Relaxed structures from a DFT study of the etch step *NH + HF(g) → F (on 1 Al) + *NH-H (HF splitting its H-F bond) on AlN(10-10), with one F on each top Al and one H on each top N

They can include metastable forms, forms that only their symmetry keeps from distorting, and reference structures, such as a clean host or a free molecule. Many lattices were held, and may come from another functional. Learned potentials proposed many of the starting structures, and made any amorphous part.

A slab (48 Al, 13 F, 13 H and 48 N atoms), relaxed in r2SCAN+rVV10 with the first 60 atoms held:
122
Lattice="10.556 0 0 -4.6852 8.7729 0 0 0 27.5" pbc="T T F"
F 1.662 0.183 6
F 4.399 1.645 6
F 7.137 3.107 6
F -0.681 4.57 6
F 2.057 6.031 6
F 4.794 7.494 6
H 8.136 1.237 6.637
H 0.318 2.699 6.636
H 3.056 4.161 6.636
H 5.794 5.623 6.637
H -2.025 7.085 6.637
H 0.713 8.548 6.637
Al 1.38 0.71 7.552
N 8.307 0.917 7.597
Al 4.118 2.172 7.552
N 0.489 2.379 7.597
Al 6.856 3.635 7.552
N 3.227 3.841 7.597
Al -0.963 5.097 7.552
N 5.964 5.304 7.597
Al 1.775 6.559 7.552
N -1.854 6.766 7.597
Al 4.513 8.021 7.552
N 0.884 8.228 7.597
Al 6.636 0.751 8.45
N 3.015 0.944 8.467
Al -1.182 2.213 8.45
N 5.753 2.406 8.467
Al 1.556 3.675 8.45
N -2.065 3.868 8.467
Al 4.294 5.137 8.45
N 0.672 5.33 8.467
Al -3.524 6.599 8.45
N 3.41 6.792 8.467
Al -0.787 8.061 8.45
N -4.408 8.254 8.467
N 6.924 0.213 10.236
N -0.894 1.675 10.236
N 1.843 3.137 10.236
N 4.581 4.599 10.236
N -3.237 6.062 10.236
N -0.499 7.524 10.236
Al 0 0 10.25
Al 2.738 1.462 10.25
Al 5.476 2.924 10.25
Al -2.342 4.386 10.25
Al 0.395 5.848 10.25
Al 3.133 7.311 10.25
Al 5.278 0.001 11.14
Al 8.015 1.463 11.14
Al 0.197 2.925 11.14
Al 2.935 4.387 11.14
Al 5.673 5.849 11.14
Al -2.145 7.311 11.14
N 1.646 0.213 11.15
N 4.383 1.675 11.15
N 7.121 3.137 11.151
N -0.697 4.6 11.15
N 2.041 6.062 11.15
N 4.779 7.524 11.15
Al 1.369 0.733 12.939
N 8.293 0.944 12.928
Al 4.106 2.195 12.939
N 0.475 2.406 12.929
Al 6.844 3.656 12.938
N 3.211 3.868 12.93
Al -0.973 5.119 12.938
N 5.949 5.33 12.928
Al 1.765 6.581 12.94
N -1.867 6.793 12.927
Al 4.501 8.043 12.939
N 0.871 8.255 12.928
Al 6.648 0.732 13.827
N 3.015 0.947 13.841
Al -1.17 2.192 13.825
N 5.752 2.406 13.84
Al 1.566 3.654 13.829
N -2.064 3.866 13.836
Al 4.302 5.121 13.827
N 0.674 5.329 13.84
Al -3.516 6.582 13.822
N 3.41 6.795 13.845
Al -0.775 8.045 13.824
N -4.409 8.256 13.837
Al -0.006 0.013 15.626
N 6.928 0.215 15.612
Al 2.73 1.48 15.63
N -0.892 1.671 15.61
Al 5.463 2.948 15.622
N 1.837 3.133 15.619
Al 8.199 4.411 15.615
N 4.576 4.599 15.608
Al 0.388 5.873 15.621
N 7.317 6.061 15.601
Al 3.127 7.332 15.633
N -0.492 7.526 15.602
N 1.67 0.181 16.462
Al 8.022 1.453 16.515
N 4.401 1.651 16.476
Al 0.195 2.914 16.514
N 7.134 3.118 16.463
Al 2.944 4.368 16.523
N -0.687 4.581 16.464
Al 5.685 5.829 16.52
N 2.054 6.035 16.479
Al -2.129 7.286 16.509
N 4.794 7.496 16.478
Al 0.605 8.755 16.52
H 1.485 0.407 17.449
H 4.232 1.969 17.439
H 6.967 3.436 17.427
H -0.864 4.906 17.424
H 1.881 6.356 17.44
H 4.689 7.806 17.454
F 8.3 1.016 18.099
F 0.363 2.442 18.118
F 3.198 3.825 18.076
F 5.965 5.276 18.064
F -1.832 6.751 18.055
F 0.896 8.232 18.073
H -0.122 0.887 18.925
F -4.531 8.763 18.942

A slab (48 Al, 13 F, 13 H and 48 N atoms), relaxed in r2SCAN+rVV10 with the first 60 atoms held:
122
Lattice="10.556 0 0 -4.6852 8.7729 0 0 0 27.5" pbc="T T F"
F 1.662 0.183 6
F 4.399 1.645 6
F 7.137 3.107 6
F -0.681 4.57 6
F 2.057 6.031 6
F 4.794 7.494 6
H 8.136 1.237 6.637
H 0.318 2.699 6.636
H 3.056 4.161 6.636
H 5.794 5.623 6.637
H -2.025 7.085 6.637
H 0.713 8.548 6.637
Al 1.38 0.71 7.552
N 8.307 0.917 7.597
Al 4.118 2.172 7.552
N 0.489 2.379 7.597
Al 6.856 3.635 7.552
N 3.227 3.841 7.597
Al -0.963 5.097 7.552
N 5.964 5.304 7.597
Al 1.775 6.559 7.552
N -1.854 6.766 7.597
Al 4.513 8.021 7.552
N 0.884 8.228 7.597
Al 6.636 0.751 8.45
N 3.015 0.944 8.467
Al -1.182 2.213 8.45
N 5.753 2.406 8.467
Al 1.556 3.675 8.45
N -2.065 3.868 8.467
Al 4.294 5.137 8.45
N 0.672 5.33 8.467
Al -3.524 6.599 8.45
N 3.41 6.792 8.467
Al -0.787 8.061 8.45
N -4.408 8.254 8.467
N 6.924 0.213 10.236
N -0.894 1.675 10.236
N 1.843 3.137 10.236
N 4.581 4.599 10.236
N -3.237 6.062 10.236
N -0.499 7.524 10.236
Al 0 0 10.25
Al 2.738 1.462 10.25
Al 5.476 2.924 10.25
Al -2.342 4.386 10.25
Al 0.395 5.848 10.25
Al 3.133 7.311 10.25
Al 5.278 0.001 11.14
Al 8.015 1.463 11.14
Al 0.197 2.925 11.14
Al 2.935 4.387 11.14
Al 5.673 5.849 11.14
Al -2.145 7.311 11.14
N 1.646 0.213 11.15
N 4.383 1.675 11.15
N 7.121 3.137 11.151
N -0.697 4.6 11.15
N 2.041 6.062 11.15
N 4.779 7.524 11.15
Al 1.372 0.726 12.945
N 8.288 0.925 12.915
Al 4.108 2.189 12.94
N 0.478 2.404 12.922
Al 6.827 3.663 12.923
N 3.223 3.87 12.921
Al -0.977 5.129 12.929
N 5.957 5.347 12.941
Al 1.765 6.598 12.933
N -1.87 6.798 12.94
Al 4.509 8.031 12.944
N 0.849 8.258 12.943
Al 6.643 0.729 13.828
Al 9.369 2.188 13.782
N 5.752 2.409 13.839
Al 1.571 3.675 13.797
N 8.483 3.854 13.783
Al 4.309 5.124 13.833
N 0.675 5.347 13.817
N 3.408 6.794 13.846
N 3.011 0.943 13.857
Al -3.488 6.574 13.884
Al -0.796 8.032 13.879
N -4.397 8.25 13.868
Al 10.496 0.055 15.619
N 6.919 0.198 15.603
Al 2.742 1.537 15.614
N 9.61 1.693 15.56
Al 5.456 2.956 15.624
N 1.848 3.181 15.57
Al 8.175 4.323 15.554
N 4.591 4.619 15.613
Al 0.422 5.872 15.601
Al 3.133 7.327 15.638
N -3.181 6.003 15.66
N -0.532 7.51 15.681
N -0.71 4.564 16.344
Al 0.183 2.933 16.404
Al 8.009 1.428 16.522
N 4.395 1.657 16.466
N 7.124 3.08 16.472
Al 2.955 4.38 16.523
N 2.06 6.041 16.493
N 4.814 7.496 16.486
Al 0.601 8.761 16.541
N 1.473 0.577 16.604
Al 5.726 5.835 16.572
Al -1.853 6.746 16.862
H -3.009 8.547 17.224
H 1.175 1.212 17.371
H 4.232 1.978 17.43
H 6.946 3.439 17.419
H -0.732 4.741 17.36
H 4.651 7.831 17.445
H 1.852 6.353 17.451
F 8.404 0.901 18.049
F 0.366 2.614 18.038
F -3.037 7.27 17.995
F 3.188 3.775 18.055
F 5.881 5.116 18.07
F -0.781 6.321 18.119
F 0.994 8.413 18.114

A slab (48 Al, 13 F, 13 H and 48 N atoms), relaxed in r2SCAN+rVV10 with the first 60 atoms held:
122
Lattice="10.556 0 0 -4.6852 8.7729 0 0 0 27.5" pbc="T T F"
F 1.662 0.183 6
F 4.399 1.645 6
F 7.137 3.107 6
F -0.681 4.57 6
F 2.057 6.031 6
F 4.794 7.494 6
H 8.136 1.237 6.637
H 0.318 2.699 6.636
H 3.056 4.161 6.636
H 5.794 5.623 6.637
H -2.025 7.085 6.637
H 0.713 8.548 6.637
Al 1.38 0.71 7.552
N 8.307 0.917 7.597
Al 4.118 2.172 7.552
N 0.489 2.379 7.597
Al 6.856 3.635 7.552
N 3.227 3.841 7.597
Al -0.963 5.097 7.552
N 5.964 5.304 7.597
Al 1.775 6.559 7.552
N -1.854 6.766 7.597
Al 4.513 8.021 7.552
N 0.884 8.228 7.597
Al 6.636 0.751 8.45
N 3.015 0.944 8.467
Al -1.182 2.213 8.45
N 5.753 2.406 8.467
Al 1.556 3.675 8.45
N -2.065 3.868 8.467
Al 4.294 5.137 8.45
N 0.672 5.33 8.467
Al -3.524 6.599 8.45
N 3.41 6.792 8.467
Al -0.787 8.061 8.45
N -4.408 8.254 8.467
N 6.924 0.213 10.236
N -0.894 1.675 10.236
N 1.843 3.137 10.236
N 4.581 4.599 10.236
N -3.237 6.062 10.236
N -0.499 7.524 10.236
Al 0 0 10.25
Al 2.738 1.462 10.25
Al 5.476 2.924 10.25
Al -2.342 4.386 10.25
Al 0.395 5.848 10.25
Al 3.133 7.311 10.25
Al 5.278 0.001 11.14
Al 8.015 1.463 11.14
Al 0.197 2.925 11.14
Al 2.935 4.387 11.14
Al 5.673 5.849 11.14
Al -2.145 7.311 11.14
N 1.646 0.213 11.15
N 4.383 1.675 11.15
N 7.121 3.137 11.151
N -0.697 4.6 11.15
N 2.041 6.062 11.15
N 4.779 7.524 11.15
Al 1.369 0.733 12.939
N 8.293 0.944 12.928
Al 4.106 2.195 12.939
N 0.476 2.406 12.929
Al 6.844 3.656 12.938
N 3.211 3.868 12.93
Al -0.973 5.119 12.938
N 5.949 5.33 12.928
Al 1.765 6.581 12.94
N -1.867 6.793 12.927
Al 4.501 8.043 12.939
N 0.871 8.255 12.927
Al 6.648 0.732 13.827
N 3.015 0.947 13.841
Al -1.17 2.191 13.825
N 5.752 2.406 13.84
Al 1.567 3.654 13.829
N -2.064 3.866 13.836
Al 4.302 5.12 13.827
N 0.675 5.329 13.84
Al -3.516 6.582 13.822
N 3.41 6.795 13.845
Al -0.775 8.045 13.823
N -4.409 8.256 13.837
Al -0.005 0.013 15.625
N 6.928 0.214 15.611
Al 2.73 1.48 15.63
N -0.891 1.671 15.611
Al 5.463 2.948 15.622
N 1.837 3.133 15.619
Al -2.357 4.411 15.615
N 4.576 4.6 15.609
Al 0.388 5.873 15.621
N 7.317 6.061 15.601
Al 3.127 7.332 15.633
N -0.492 7.526 15.602
N 1.671 0.18 16.461
Al 8.022 1.452 16.516
N 4.401 1.65 16.477
Al 0.195 2.915 16.512
N 7.134 3.118 16.463
Al 2.945 4.368 16.524
N -0.687 4.58 16.464
Al 5.685 5.83 16.521
N 2.055 6.035 16.479
Al -2.129 7.286 16.509
N 4.795 7.497 16.479
Al 0.605 8.754 16.52
H 1.484 0.398 17.449
H 4.232 1.969 17.439
H 6.965 3.438 17.425
H -0.862 4.904 17.424
H 1.881 6.356 17.44
H 4.683 7.813 17.453
F 8.297 1.006 18.096
F 0.372 2.453 18.12
F 3.194 3.82 18.076
F 5.963 5.272 18.063
F -1.833 6.747 18.054
F 0.894 8.227 18.071
F 0.207 0.031 18.95
H -0.013 0.946 18.918

A slab (48 Al, 13 F, 13 H and 48 N atoms), relaxed in r2SCAN+rVV10 with the first 60 atoms held:
122
Lattice="10.556 0 0 -4.6852 8.7729 0 0 0 27.5" pbc="T T F"
F 1.662 0.183 6
F 4.399 1.645 6
F 7.137 3.107 6
F -0.681 4.57 6
F 2.057 6.031 6
F 4.794 7.494 6
H 8.136 1.237 6.637
H 0.318 2.699 6.636
H 3.056 4.161 6.636
H 5.794 5.623 6.637
H -2.025 7.085 6.637
H 0.713 8.548 6.637
Al 1.38 0.71 7.552
N 8.307 0.917 7.597
Al 4.118 2.172 7.552
N 0.489 2.379 7.597
Al 6.856 3.635 7.552
N 3.227 3.841 7.597
Al -0.963 5.097 7.552
N 5.964 5.304 7.597
Al 1.775 6.559 7.552
N -1.854 6.766 7.597
Al 4.513 8.021 7.552
N 0.884 8.228 7.597
Al 6.636 0.751 8.45
N 3.015 0.944 8.467
Al -1.182 2.213 8.45
N 5.753 2.406 8.467
Al 1.556 3.675 8.45
N -2.065 3.868 8.467
Al 4.294 5.137 8.45
N 0.672 5.33 8.467
Al -3.524 6.599 8.45
N 3.41 6.792 8.467
Al -0.787 8.061 8.45
N -4.408 8.254 8.467
N 6.924 0.213 10.236
N -0.894 1.675 10.236
N 1.843 3.137 10.236
N 4.581 4.599 10.236
N -3.237 6.062 10.236
N -0.499 7.524 10.236
Al 0 0 10.25
Al 2.738 1.462 10.25
Al 5.476 2.924 10.25
Al -2.342 4.386 10.25
Al 0.395 5.848 10.25
Al 3.133 7.311 10.25
Al 5.278 0.001 11.14
Al 8.015 1.463 11.14
Al 0.197 2.925 11.14
Al 2.935 4.387 11.14
Al 5.673 5.849 11.14
Al -2.145 7.311 11.14
N 1.646 0.213 11.15
N 4.383 1.675 11.15
N 7.121 3.137 11.151
N -0.697 4.6 11.15
N 2.041 6.062 11.15
N 4.779 7.524 11.15
Al 1.369 0.733 12.938
N 8.293 0.943 12.927
Al 4.107 2.195 12.94
N 0.475 2.407 12.928
Al 6.843 3.656 12.939
N 3.212 3.868 12.929
Al -0.973 5.119 12.939
N 5.949 5.33 12.928
Al 1.764 6.581 12.938
N -1.867 6.793 12.928
Al 4.502 8.042 12.938
N 0.871 8.256 12.927
Al 6.647 0.733 13.826
N 3.014 0.945 13.841
Al -1.173 2.195 13.821
N 5.752 2.407 13.843
Al 1.567 3.656 13.826
N -2.067 3.868 13.837
Al 4.304 5.118 13.828
N 0.674 5.331 13.84
Al -3.513 6.579 13.826
N 3.41 6.792 13.84
Al -0.775 8.044 13.825
N -4.407 8.254 13.838
Al 10.544 0.018 15.62
N 6.926 0.214 15.607
Al 2.73 1.48 15.625
N -0.893 1.674 15.603
Al 5.467 2.944 15.631
N 1.842 3.133 15.612
Al 8.202 4.403 15.625
N 4.579 4.597 15.61
Al 0.386 5.874 15.624
N 7.319 6.059 15.609
Al 3.123 7.332 15.623
N -0.497 7.528 15.606
N 1.658 0.188 16.474
Al 8.028 1.444 16.52
N 4.397 1.648 16.478
Al 0.2 2.913 16.499
N 7.136 3.107 16.476
Al 2.945 4.368 16.521
N -0.679 4.58 16.459
Al 5.683 5.827 16.523
N 2.057 6.037 16.476
Al -2.132 7.289 16.518
N 4.794 7.495 16.469
Al 0.605 8.755 16.52
H 1.498 0.482 17.444
H 4.229 1.968 17.441
H 7.014 3.423 17.448
H -0.879 4.85 17.433
H 1.884 6.358 17.437
H 4.622 7.816 17.43
F 8.359 0.887 18.058
F 0.407 2.402 18.094
F 3.185 3.822 18.076
F 5.935 5.31 18.081
F -1.854 6.8 18.08
F 0.904 8.236 18.073
H -1.03 2.949 19.01
F -1.731 3.573 18.996

A slab (48 Al, 13 F, 13 H and 48 N atoms), relaxed in r2SCAN+rVV10 with the first 60 atoms held:
122
Lattice="10.556 0 0 -4.6852 8.7729 0 0 0 27.5" pbc="T T F"
F 1.662 0.183 6
F 4.399 1.645 6
F 7.137 3.107 6
F -0.681 4.57 6
F 2.057 6.031 6
F 4.794 7.494 6
H 8.136 1.237 6.637
H 0.318 2.699 6.636
H 3.056 4.161 6.636
H 5.794 5.623 6.637
H -2.025 7.085 6.637
H 0.713 8.548 6.637
Al 1.38 0.71 7.552
N 8.307 0.917 7.597
Al 4.118 2.172 7.552
N 0.489 2.379 7.597
Al 6.856 3.635 7.552
N 3.227 3.841 7.597
Al -0.963 5.097 7.552
N 5.964 5.304 7.597
Al 1.775 6.559 7.552
N -1.854 6.766 7.597
Al 4.513 8.021 7.552
N 0.884 8.228 7.597
Al 6.636 0.751 8.45
N 3.015 0.944 8.467
Al -1.182 2.213 8.45
N 5.753 2.406 8.467
Al 1.556 3.675 8.45
N -2.065 3.868 8.467
Al 4.294 5.137 8.45
N 0.672 5.33 8.467
Al -3.524 6.599 8.45
N 3.41 6.792 8.467
Al -0.787 8.061 8.45
N -4.408 8.254 8.467
N 6.924 0.213 10.236
N -0.894 1.675 10.236
N 1.843 3.137 10.236
N 4.581 4.599 10.236
N -3.237 6.062 10.236
N -0.499 7.524 10.236
Al 0 0 10.25
Al 2.738 1.462 10.25
Al 5.476 2.924 10.25
Al -2.342 4.386 10.25
Al 0.395 5.848 10.25
Al 3.133 7.311 10.25
Al 5.278 0.001 11.14
Al 8.015 1.463 11.14
Al 0.197 2.925 11.14
Al 2.935 4.387 11.14
Al 5.673 5.849 11.14
Al -2.145 7.311 11.14
N 1.646 0.213 11.15
N 4.383 1.675 11.15
N 7.121 3.137 11.151
N -0.697 4.6 11.15
N 2.041 6.062 11.15
N 4.779 7.524 11.15
Al 1.369 0.734 12.939
N 8.292 0.944 12.929
Al 4.106 2.195 12.939
N 0.475 2.407 12.928
Al 6.843 3.656 12.939
N 3.211 3.869 12.929
Al -0.973 5.12 12.938
N 5.949 5.33 12.928
Al 1.764 6.582 12.939
N -1.866 6.794 12.928
Al 4.501 8.043 12.939
N 0.871 8.256 12.929
Al 6.648 0.732 13.829
N 3.014 0.947 13.843
Al -1.17 2.192 13.825
N 5.752 2.406 13.84
Al 1.566 3.655 13.829
N -2.065 3.867 13.836
Al 4.302 5.121 13.826
N 0.674 5.33 13.839
Al -3.515 6.583 13.823
N 3.408 6.796 13.843
Al -0.776 8.045 13.826
N -4.409 8.256 13.837
Al -0.007 0.013 15.625
N 6.93 0.218 15.616
Al 2.726 1.48 15.63
N -0.892 1.671 15.609
Al 5.461 2.947 15.621
N 1.838 3.134 15.615
Al -2.356 4.412 15.616
N 4.576 4.599 15.606
Al 0.386 5.873 15.621
N -3.237 6.064 15.602
Al 3.125 7.333 15.631
N -0.494 7.528 15.606
N 1.665 0.184 16.47
Al 8.025 1.457 16.516
N 4.398 1.651 16.477
Al 0.199 2.913 16.515
N 7.132 3.119 16.465
Al 2.943 4.369 16.521
N -0.686 4.579 16.465
Al 5.685 5.829 16.516
N 2.054 6.037 16.477
Al -2.132 7.29 16.516
N 4.792 7.493 16.471
Al 0.605 8.757 16.521
H 1.475 0.434 17.449
H 4.228 1.971 17.438
H 6.96 3.445 17.425
H -0.86 4.902 17.425
H 1.882 6.356 17.439
H 4.688 7.792 17.45
F 8.33 1.03 18.103
F 0.388 2.427 18.105
F 3.204 3.833 18.075
F 5.964 5.276 18.061
F -1.822 6.752 18.06
F 0.912 8.243 18.074
F -4.617 8.665 18.945
H -0.368 0.721 18.955

A slab (48 Al, 13 F, 13 H and 48 N atoms), relaxed in r2SCAN+rVV10 with the first 60 atoms held:
122
Lattice="10.556 0 0 -4.6852 8.7729 0 0 0 27.5" pbc="T T F"
F 1.662 0.183 6
F 4.399 1.645 6
F 7.137 3.107 6
F -0.681 4.57 6
F 2.057 6.031 6
F 4.794 7.494 6
H 8.136 1.237 6.637
H 0.318 2.699 6.636
H 3.056 4.161 6.636
H 5.794 5.623 6.637
H -2.025 7.085 6.637
H 0.713 8.548 6.637
Al 1.38 0.71 7.552
N 8.307 0.917 7.597
Al 4.118 2.172 7.552
N 0.489 2.379 7.597
Al 6.856 3.635 7.552
N 3.227 3.841 7.597
Al -0.963 5.097 7.552
N 5.964 5.304 7.597
Al 1.775 6.559 7.552
N -1.854 6.766 7.597
Al 4.513 8.021 7.552
N 0.884 8.228 7.597
Al 6.636 0.751 8.45
N 3.015 0.944 8.467
Al -1.182 2.213 8.45
N 5.753 2.406 8.467
Al 1.556 3.675 8.45
N -2.065 3.868 8.467
Al 4.294 5.137 8.45
N 0.672 5.33 8.467
Al -3.524 6.599 8.45
N 3.41 6.792 8.467
Al -0.787 8.061 8.45
N -4.408 8.254 8.467
N 6.924 0.213 10.236
N -0.894 1.675 10.236
N 1.843 3.137 10.236
N 4.581 4.599 10.236
N -3.237 6.062 10.236
N -0.499 7.524 10.236
Al 0 0 10.25
Al 2.738 1.462 10.25
Al 5.476 2.924 10.25
Al -2.342 4.386 10.25
Al 0.395 5.848 10.25
Al 3.133 7.311 10.25
Al 5.278 0.001 11.14
Al 8.015 1.463 11.14
Al 0.197 2.925 11.14
Al 2.935 4.387 11.14
Al 5.673 5.849 11.14
Al -2.145 7.311 11.14
N 1.646 0.213 11.15
N 4.383 1.675 11.15
N 7.121 3.137 11.151
N -0.697 4.6 11.15
N 2.041 6.062 11.15
N 4.779 7.524 11.15
Al 1.352 0.744 12.925
N 8.277 0.944 12.939
N 0.457 2.406 12.94
N 3.211 3.857 12.935
Al -0.943 5.151 12.887
N 5.951 5.328 12.937
Al 1.777 6.584 12.939
N -1.87 6.805 12.917
Al 4.481 8.041 12.939
N 0.876 8.256 12.936
Al 4.121 2.185 12.964
Al 6.839 3.641 12.959
N -2.006 3.902 13.739
N 2.991 0.934 13.823
Al 1.556 3.658 13.82
N 0.678 5.342 13.835
Al -3.538 6.632 13.788
N 3.42 6.762 13.847
Al -0.779 8.048 13.818
N 6.117 8.292 13.835
Al 6.644 0.736 13.866
Al 9.359 2.194 13.854
N 5.746 2.393 13.915
Al 4.322 5.069 13.863
Al -2.206 4.638 15.407
Al 10.476 0.025 15.632
Al 2.642 1.478 15.581
N 1.788 3.142 15.609
Al 0.414 5.875 15.62
N -3.224 6.148 15.558
Al 3.123 7.296 15.623
N -0.515 7.499 15.595
N 6.913 0.176 15.652
N 9.539 1.687 15.687
N 4.604 4.525 15.662
Al 5.487 2.837 15.848
F 7.183 3.49 15.83
N 4.8 7.427 16.441
N 1.583 0.212 16.473
N 4.253 1.551 16.451
Al 0.152 2.912 16.532
Al 2.944 4.328 16.535
N -0.696 4.602 16.459
Al 5.718 5.795 16.49
N 2.063 6.008 16.491
Al -2.16 7.355 16.512
Al 0.557 8.724 16.508
Al 7.984 1.269 16.792
H 1.437 0.55 17.432
H 4.087 1.839 17.422
H -0.917 4.95 17.4
H 4.637 7.753 17.405
H 1.903 6.33 17.453
N 6.576 2.289 17.593
F 6.142 5.247 18.007
F 8.631 0.486 18.136
F 0.421 2.458 18.11
H 6.83 3.163 18.053
F 3.202 3.8 18.094
F -1.852 6.822 18.059
F 0.864 8.262 18.087
H 6.17 1.722 18.338
